Relaxed structures from a DFT study of interstitial H at the As core of the 30° Shockley partial in GaAs (F-43m)

They can include metastable forms and reference structures, such as a clean host or a free molecule. Learned potentials proposed many of the starting structures, and made any amorphous part.

The defect in the dipole's cell (As288Ga288H, charge -2, net moment 1 μB), relaxed in r2SCAN:
577
Lattice="21.4436 -19.6645 0.9696 20.3312 19.6645 -0.8532 0 0 16.0337" pbc="T T T"
As 12.497 9.403 -0.357
Ga 28.731 10.235 -0.292
As 17.195 6.126 -0.186
As 24.156 6.119 -0.155
Ga 19.515 6.935 -0.153
Ga 26.462 6.938 -0.208
As 19.491 9.389 -0.164
As 26.433 9.387 -0.212
Ga 14.83 10.212 -0.232
Ga 21.808 10.203 -0.158
As 14.855 12.674 -0.203
Ga 24.219 3.668 -0.102
As 21.813 12.656 -0.121
Ga 17.188 13.484 -0.129
Ga 24.127 13.475 -0.15
As 24.163 15.923 -0.076
As 17.249 15.939 -0.041
Ga 19.582 16.769 -0.012
Ga 12.934 -2.89 0.227
Ga 26.856 -2.862 0.235
As 29.295 -6.942 0.407
Ga 10.707 -6.219 0.437
As 10.679 -3.795 0.424
As 31.642 -3.586 0.395
Ga 31.623 -6.069 0.497
As 8.389 -6.999 0.593
Ga 6.14 -2.902 0.67
Ga 34 -2.807 0.863
As 6.453 -0.512 0.961
Ga 4.142 0.352 1.012
As 41.203 -0.433 1.12
Ga 38.925 0.412 1.171
As 34.164 -0.365 1.283
As 4.284 2.821 1.256
Ga 6.67 3.523 1.407
As 6.685 6.036 1.447
Ga 34.493 3.748 1.508
As 34.531 6.19 1.534
Ga 9.001 6.912 1.574
Ga 11.331 10.252 1.62
As 11.398 2.802 1.708
As 32.193 2.993 1.674
As 13.688 6.121 1.724
Ga 29.912 6.998 1.667
As 29.895 9.434 1.686
Ga 13.721 3.654 1.794
Ga 27.68 3.678 1.847
As 27.625 6.132 1.788
Ga 16.014 6.937 1.803
As 16.003 9.398 1.785
As 22.962 9.381 1.842
Ga 18.328 10.209 1.838
Ga 25.271 10.195 1.803
As 25.26 12.638 1.839
As 18.433 2.854 1.9
As 25.382 2.852 1.907
Ga 20.742 3.665 1.913
As 20.682 6.118 1.858
Ga 22.993 6.931 1.85
As 18.343 12.666 1.876
Ga 20.666 13.484 1.894
As 16.274 -0.419 2.043
As 23.215 -0.425 2.042
As 30.041 -0.41 1.951
Ga 11.568 0.347 2.01
Ga 18.566 0.403 2.03
Ga 25.514 0.399 2.006
As 20.717 15.939 1.979
Ga 23.04 16.77 1.958
As 9.288 -0.581 2.094
As 18.739 -16.789 2.217
Ga 21.06 -15.967 2.196
As 14.098 -3.696 2.238
As 21.04 -3.69 2.179
Ga 16.39 -2.871 2.176
Ga 23.351 -2.877 2.187
As 21.117 -13.509 2.264
Ga 16.504 -12.669 2.312
Ga 23.443 -12.697 2.286
As 16.505 -10.22 2.326
As 23.458 -10.237 2.3
Ga 18.815 -9.408 2.289
As 18.789 -6.955 2.261
As 25.772 -6.97 2.314
Ga 14.151 -6.148 2.312
Ga 21.101 -6.143 2.253
As 28.05 -3.683 2.283
Ga 30.37 -2.823 2.32
Ga 11.88 -9.438 2.431
Ga 25.787 -9.43 2.356
As 11.863 -7.003 2.428
Ga 28.094 -6.14 2.382
Ga 9.492 -2.969 2.43
Ga 32.169 0.653 2.375
As 30.455 -10.269 2.493
As 32.794 -6.934 2.537
Ga 7.227 -6.2 2.623
As 7.205 -3.775 2.68
Ga 35.136 -6.149 2.758
As 35.19 -3.691 2.845
Ga 37.548 -2.891 2.942
As 2.863 -0.432 2.958
Ga 0.578 0.412 3.022
As 37.787 -0.438 3.158
Ga 35.507 0.365 3.251
As 7.901 2.785 3.512
As 35.622 2.854 3.461
As 10.197 6.116 3.614
Ga 33.381 7.004 3.554
Ga 10.213 3.646 3.67
Ga 31.087 3.849 3.687
As 31.055 6.263 3.675
Ga 12.515 6.956 3.704
As 12.508 9.426 3.653
Ga 28.739 10.224 3.714
As 14.929 2.854 3.836
As 28.844 2.861 3.839
As 17.194 6.125 3.823
Ga 26.467 6.946 3.798
As 19.492 9.39 3.845
As 26.435 9.393 3.796
Ga 14.837 10.231 3.777
As 14.854 12.692 3.807
As 21.915 2.848 3.928
Ga 17.247 3.669 3.884
Ga 24.217 3.666 3.905
As 24.161 6.119 3.852
Ga 19.513 6.935 3.856
Ga 21.808 10.205 3.851
As 21.813 12.658 3.889
Ga 17.187 13.493 3.883
Ga 24.126 13.478 3.86
As 24.153 15.928 3.941
As 19.744 -0.419 4.044
Ga 8.213 0.352 3.998
Ga 15.077 0.401 4.014
Ga 22.043 0.396 4.032
Ga 28.912 0.38 3.975
As 17.241 15.948 3.978
Ga 19.574 16.778 3.999
As 12.783 -0.434 4.052
As 26.628 -0.425 4.051
As 22.21 -16.791 4.191
Ga 17.587 -15.967 4.237
Ga 24.554 -15.977 4.216
As 17.562 -3.687 4.187
As 24.531 -3.699 4.215
Ga 12.928 -2.882 4.237
Ga 19.864 -2.871 4.167
As 17.647 -13.507 4.299
As 24.606 -13.516 4.288
Ga 19.961 -12.69 4.273
As 19.972 -10.232 4.291
Ga 15.347 -9.403 4.336
Ga 22.29 -9.419 4.297
As 15.32 -6.955 4.311
As 22.27 -6.964 4.267
Ga 24.59 -6.153 4.299
Ga 17.623 -6.138 4.261
Ga 26.847 -2.87 4.251
Ga 26.95 -12.726 4.374
As 26.965 -10.252 4.371
As 13.044 -10.224 4.421
As 29.3 -6.94 4.413
Ga 10.696 -6.193 4.438
As 10.663 -3.757 4.412
As 31.658 -3.584 4.399
Ga 29.293 -9.417 4.471
Ga 31.629 -6.068 4.503
As 8.392 -7.003 4.598
Ga 6.124 -2.892 4.743
Ga 34.038 -2.845 4.856
Ga 32.251 0.649 4.858
Ga 3.983 0.44 4.983
As 6.205 -0.455 5.082
As 41.177 -0.422 5.133
Ga 38.885 0.41 5.204
As 34.372 -0.431 5.278
As 4.269 2.886 5.254
Ga 6.646 3.679 5.408
As 6.66 6.141 5.439
Ga 34.515 3.753 5.481
As 34.541 6.192 5.533
As 32.231 2.973 5.635
Ga 9.003 6.933 5.586
Ga 11.334 10.26 5.631
As 11.442 2.839 5.726
As 13.7 6.141 5.736
Ga 29.909 7.007 5.707
As 29.896 9.441 5.708
Ga 13.751 3.681 5.818
Ga 27.672 3.683 5.826
As 27.622 6.137 5.796
Ga 16.023 6.949 5.814
As 16.008 9.406 5.792
Ga 18.332 10.213 5.847
Ga 25.278 10.206 5.812
As 25.271 12.654 5.848
As 30.239 -0.353 5.945
As 18.434 2.855 5.908
As 25.377 2.852 5.915
Ga 20.745 3.666 5.922
As 20.685 6.12 5.866
Ga 22.997 6.935 5.856
As 22.968 9.387 5.85
As 18.346 12.667 5.882
Ga 20.666 13.487 5.902
As 16.269 -0.416 6.034
Ga 18.565 0.403 6.027
Ga 25.48 0.399 6.039
As 20.713 15.942 5.986
Ga 23.03 16.782 5.965
As 9.418 -0.449 6.069
As 23.191 -0.428 6.06
Ga 11.672 0.404 6.073
As 18.728 -16.789 6.227
Ga 21.05 -15.965 6.203
As 14.099 -3.696 6.242
As 21.036 -3.691 6.187
Ga 16.39 -2.868 6.18
Ga 23.346 -2.879 6.196
As 21.115 -13.507 6.271
Ga 16.511 -12.666 6.314
Ga 23.441 -12.693 6.29
As 16.508 -10.217 6.331
As 23.46 -10.233 6.306
Ga 18.817 -9.406 6.296
As 18.788 -6.955 6.269
As 25.78 -6.96 6.319
Ga 14.153 -6.146 6.316
Ga 21.099 -6.144 6.261
As 28.074 -3.662 6.287
Ga 30.4 -2.785 6.318
Ga 11.879 -9.429 6.437
Ga 25.789 -9.423 6.359
As 11.861 -6.991 6.424
Ga 28.106 -6.125 6.387
Ga 9.503 -2.887 6.403
As 30.458 -10.253 6.505
As 32.792 -6.928 6.549
Ga 7.246 -6.186 6.629
As 7.238 -3.75 6.704
Ga 35.133 -6.144 6.779
As 35.176 -3.686 6.88
Ga 37.528 -2.876 6.96
As 2.829 -0.417 6.969
Ga 0.56 0.416 7.035
As 37.706 -0.416 7.201
Ga 7.42 0.349 7.196
Ga 35.413 0.446 7.333
As 7.785 2.813 7.425
As 35.604 2.904 7.48
As 10.168 6.074 7.622
Ga 33.381 6.986 7.558
Ga 10.169 3.58 7.666
Ga 31.089 3.725 7.673
As 31.077 6.174 7.671
Ga 12.493 6.934 7.713
As 12.499 9.41 7.662
Ga 28.736 10.241 7.721
As 14.948 2.857 7.849
As 28.815 2.881 7.837
As 17.201 6.131 7.833
Ga 26.464 6.942 7.808
As 26.437 9.393 7.804
Ga 14.832 10.217 7.786
As 14.855 12.678 7.814
Ga 28.995 0.438 7.91
As 21.916 2.848 7.938
Ga 17.258 3.675 7.896
Ga 24.22 3.67 7.914
As 24.158 6.122 7.862
Ga 19.518 6.94 7.865
As 19.494 9.394 7.854
Ga 21.811 10.209 7.859
As 21.814 12.662 7.897
Ga 17.186 13.487 7.888
Ga 24.127 13.486 7.867
As 24.154 15.937 7.946
As 26.695 -0.414 8.029
Ga 15.113 0.402 8.029
Ga 22.028 0.395 8.047
As 17.244 15.942 7.976
Ga 19.573 16.774 8.006
As 12.839 -0.426 8.088
As 19.732 -0.421 8.052
As 22.199 -16.786 8.198
Ga 24.536 -15.96 8.222
As 17.558 -3.689 8.194
As 24.538 -3.691 8.221
Ga 12.93 -2.879 8.238
Ga 19.86 -2.873 8.176
Ga 17.586 -15.959 8.25
As 17.646 -13.501 8.308
As 24.598 -13.501 8.301
Ga 19.96 -12.686 8.282
As 19.974 -10.229 8.299
Ga 15.345 -9.41 8.343
Ga 22.292 -9.416 8.305
As 15.316 -6.961 8.317
As 22.273 -6.96 8.275
Ga 17.62 -6.141 8.269
Ga 24.594 -6.148 8.305
Ga 26.857 -2.862 8.251
Ga 26.934 -12.692 8.392
As 13.041 -10.235 8.424
As 26.958 -10.228 8.386
As 29.297 -6.932 8.424
Ga 10.702 -6.163 8.427
As 10.657 -3.728 8.401
As 31.644 -3.581 8.412
Ga 29.29 -9.406 8.481
Ga 31.626 -6.063 8.514
As 8.401 -6.991 8.604
Ga 6.131 -2.892 8.759
Ga 34.002 -2.804 8.88
Ga 3.951 0.417 9.009
As 6.191 -0.449 9.1
As 41.185 -0.428 9.139
Ga 38.912 0.413 9.19
As 34.171 -0.363 9.301
As 4.235 2.872 9.259
Ga 6.603 3.668 9.387
As 6.648 6.136 9.439
Ga 34.496 3.748 9.525
As 34.533 6.19 9.55
Ga 8.993 6.93 9.587
Ga 11.331 10.258 9.638
As 11.421 2.796 9.72
As 32.195 2.994 9.691
As 13.691 6.126 9.741
Ga 29.915 6.994 9.68
As 29.9 9.429 9.695
Ga 13.73 3.662 9.814
As 27.627 6.132 9.803
Ga 16.016 6.942 9.821
As 16.003 9.401 9.802
Ga 25.277 10.203 9.818
As 9.422 -0.568 9.876
As 18.439 2.854 9.918
As 25.383 2.852 9.923
Ga 20.747 3.667 9.931
Ga 27.68 3.677 9.863
As 20.686 6.12 9.876
Ga 22.996 6.935 9.867
As 22.967 9.386 9.858
Ga 18.328 10.211 9.855
As 25.27 12.649 9.851
As 18.341 12.667 9.893
Ga 20.662 13.485 9.911
As 30.044 -0.408 9.968
Ga 18.573 0.402 10.044
Ga 25.513 0.399 10.021
As 20.706 15.939 9.997
Ga 23.024 16.774 9.975
As 16.284 -0.418 10.052
As 23.212 -0.426 10.057
Ga 11.609 0.346 10.072
As 18.731 -16.788 10.234
Ga 21.047 -15.96 10.211
As 14.1 -3.7 10.246
As 21.038 -3.691 10.194
Ga 16.391 -2.871 10.19
Ga 23.351 -2.879 10.204
As 21.113 -13.504 10.281
Ga 16.507 -12.669 10.328
Ga 23.436 -12.688 10.304
As 16.506 -10.219 10.341
As 23.455 -10.23 10.319
Ga 18.817 -9.408 10.306
As 18.789 -6.955 10.277
As 25.77 -6.96 10.332
Ga 14.154 -6.149 10.323
Ga 21.101 -6.145 10.27
As 28.051 -3.679 10.301
Ga 30.372 -2.821 10.337
Ga 11.878 -9.425 10.435
Ga 25.781 -9.417 10.375
As 11.858 -6.986 10.418
Ga 28.095 -6.135 10.401
Ga 9.53 -2.886 10.445
Ga 32.173 0.654 10.392
As 30.454 -10.255 10.511
As 32.794 -6.93 10.555
Ga 7.245 -6.199 10.632
As 7.261 -3.771 10.702
Ga 35.136 -6.147 10.777
As 35.19 -3.69 10.864
Ga 37.547 -2.889 10.962
As 2.797 -0.424 10.995
Ga 0.529 0.415 11.062
Ga 7.565 0.373 11.05
As 37.79 -0.437 11.185
Ga 35.509 0.366 11.275
As 7.792 2.827 11.393
As 35.623 2.855 11.48
Ga 10.166 3.596 11.639
As 10.169 6.083 11.622
Ga 33.38 7.009 11.567
Ga 31.088 3.849 11.704
As 31.055 6.263 11.691
Ga 12.495 6.935 11.717
As 12.499 9.411 11.669
Ga 28.743 10.208 11.724
As 17.196 6.126 11.839
Ga 26.466 6.943 11.813
As 26.435 9.389 11.81
Ga 14.83 10.222 11.794
As 14.85 12.685 11.825
As 21.916 2.847 11.946
As 14.94 2.85 11.85
As 28.844 2.861 11.855
Ga 17.253 3.671 11.901
Ga 24.218 3.665 11.922
As 24.161 6.118 11.869
Ga 19.515 6.936 11.872
As 19.492 9.39 11.86
Ga 21.809 10.205 11.867
As 21.814 12.659 11.903
Ga 17.183 13.489 11.902
Ga 24.129 13.477 11.871
As 24.16 15.928 11.948
Ga 15.12 0.399 12.042
Ga 22.043 0.395 12.049
Ga 28.912 0.381 11.991
As 17.237 15.945 11.997
Ga 19.57 16.775 12.021
As 12.851 -0.455 12.056
As 19.744 -0.42 12.062
As 26.627 -0.425 12.068
As 22.188 -16.788 12.209
Ga 24.526 -15.966 12.234
As 17.561 -3.687 12.203
As 24.53 -3.7 12.235
Ga 19.863 -2.872 12.184
Ga 17.587 -15.966 12.258
As 17.648 -13.506 12.318
As 24.594 -13.507 12.311
Ga 19.962 -12.69 12.295
As 19.972 -10.232 12.311
Ga 22.291 -9.421 12.32
As 15.318 -6.956 12.326
As 22.269 -6.964 12.288
Ga 24.59 -6.155 12.322
Ga 17.622 -6.139 12.278
Ga 12.946 -2.903 12.259
Ga 26.846 -2.869 12.269
Ga 26.931 -12.698 12.398
As 13.041 -10.217 12.43
As 26.957 -10.233 12.395
Ga 15.347 -9.403 12.352
As 29.299 -6.936 12.432
Ga 10.706 -6.206 12.444
As 10.679 -3.777 12.406
As 31.657 -3.583 12.418
Ga 29.291 -9.412 12.49
Ga 31.629 -6.067 12.521
As 8.403 -7.024 12.602
Ga 6.143 -2.922 12.734
Ga 34.038 -2.845 12.875
As 6.243 -0.459 12.91
Ga 32.252 0.65 12.877
Ga 3.989 0.409 12.993
As 41.174 -0.427 13.181
Ga 38.884 0.41 13.241
As 34.372 -0.431 13.299
As 4.251 2.863 13.259
Ga 6.614 3.662 13.379
As 6.654 6.126 13.442
Ga 34.514 3.756 13.499
As 34.538 6.196 13.548
Ga 8.996 6.921 13.596
Ga 11.33 10.253 13.647
As 11.415 2.816 13.71
As 32.23 2.975 13.653
As 13.69 6.126 13.748
Ga 29.908 7.006 13.724
As 29.895 9.438 13.727
Ga 13.735 3.664 13.818
Ga 27.672 3.682 13.842
As 27.621 6.136 13.813
Ga 16.016 6.94 13.828
As 16.003 9.399 13.808
Ga 25.273 10.193 13.827
As 18.435 2.852 13.926
As 25.377 2.852 13.933
Ga 20.745 3.664 13.94
As 20.683 6.117 13.883
Ga 22.995 6.93 13.873
As 22.963 9.38 13.866
Ga 18.329 10.208 13.862
As 25.262 12.636 13.86
As 18.346 12.663 13.898
Ga 20.668 13.484 13.918
As 30.238 -0.352 13.962
Ga 11.711 0.39 14.014
As 20.72 15.938 14
Ga 23.042 16.77 13.98
As 16.283 -0.42 14.067
As 23.191 -0.428 14.079
Ga 18.575 0.401 14.053
Ga 25.479 0.398 14.056
Ga 21.052 -15.967 14.231
As 21.035 -3.692 14.205
Ga 16.396 -2.872 14.201
Ga 23.346 -2.879 14.215
As 18.728 -16.789 14.25
As 21.116 -13.509 14.296
Ga 16.509 -12.665 14.333
Ga 23.444 -12.699 14.322
As 16.506 -10.216 14.349
As 23.461 -10.238 14.332
Ga 18.815 -9.407 14.315
As 18.787 -6.955 14.287
As 25.78 -6.966 14.345
Ga 14.155 -6.155 14.337
Ga 21.098 -6.144 14.28
As 14.107 -3.706 14.267
As 28.073 -3.664 14.306
Ga 30.398 -2.785 14.336
Ga 25.791 -9.432 14.394
As 11.861 -6.998 14.443
Ga 28.105 -6.127 14.408
Ga 9.542 -3.061 14.445
As 9.538 -0.626 14.447
As 30.454 -10.263 14.52
Ga 11.879 -9.434 14.454
As 32.79 -6.933 14.566
Ga 7.24 -6.235 14.626
As 7.243 -3.814 14.688
Ga 35.13 -6.148 14.796
As 35.175 -3.689 14.898
Ga 7.344 0.355 14.933
Ga 37.527 -2.879 14.98
As 2.9 -0.437 15.015
Ga 0.611 0.405 15.068
As 37.701 -0.419 15.228
Ga 35.41 0.447 15.354
As 7.792 2.776 15.376
As 35.603 2.906 15.498
As 10.165 6.061 15.631
Ga 33.379 6.986 15.576
Ga 10.169 3.566 15.663
Ga 31.087 3.726 15.691
As 31.075 6.176 15.691
Ga 12.49 6.925 15.727
Ga 28.994 0.438 15.927
As 14.935 2.851 15.86
As 28.814 2.882 15.854
Ga 17.25 3.671 15.909
H 9.77 -0.582 15.963
As 26.694 -0.414 16.046
As 21.916 2.847 15.956
As 12.828 -0.432 16.082
As 19.735 -0.421 16.077
Ga 15.111 0.4 16.055
Ga 22.03 0.395 16.068
As 22.217 -16.796 16.221
As 17.56 -3.69 16.216
As 24.538 -3.692 16.239
Ga 19.862 -2.873 16.196
Ga 17.587 -15.959 16.271
Ga 24.563 -15.992 16.256
As 17.644 -13.501 16.328
As 24.611 -13.529 16.328
Ga 19.96 -12.687 16.303
As 19.973 -10.23 16.318
Ga 22.291 -9.417 16.326
As 15.316 -6.962 16.34
As 22.272 -6.96 16.293
Ga 17.62 -6.142 16.288
Ga 24.594 -6.149 16.325
Ga 26.957 -12.749 16.433
As 26.967 -10.269 16.414
As 13.039 -10.236 16.444
Ga 15.343 -9.412 16.363
Ga 29.289 -9.419 16.499
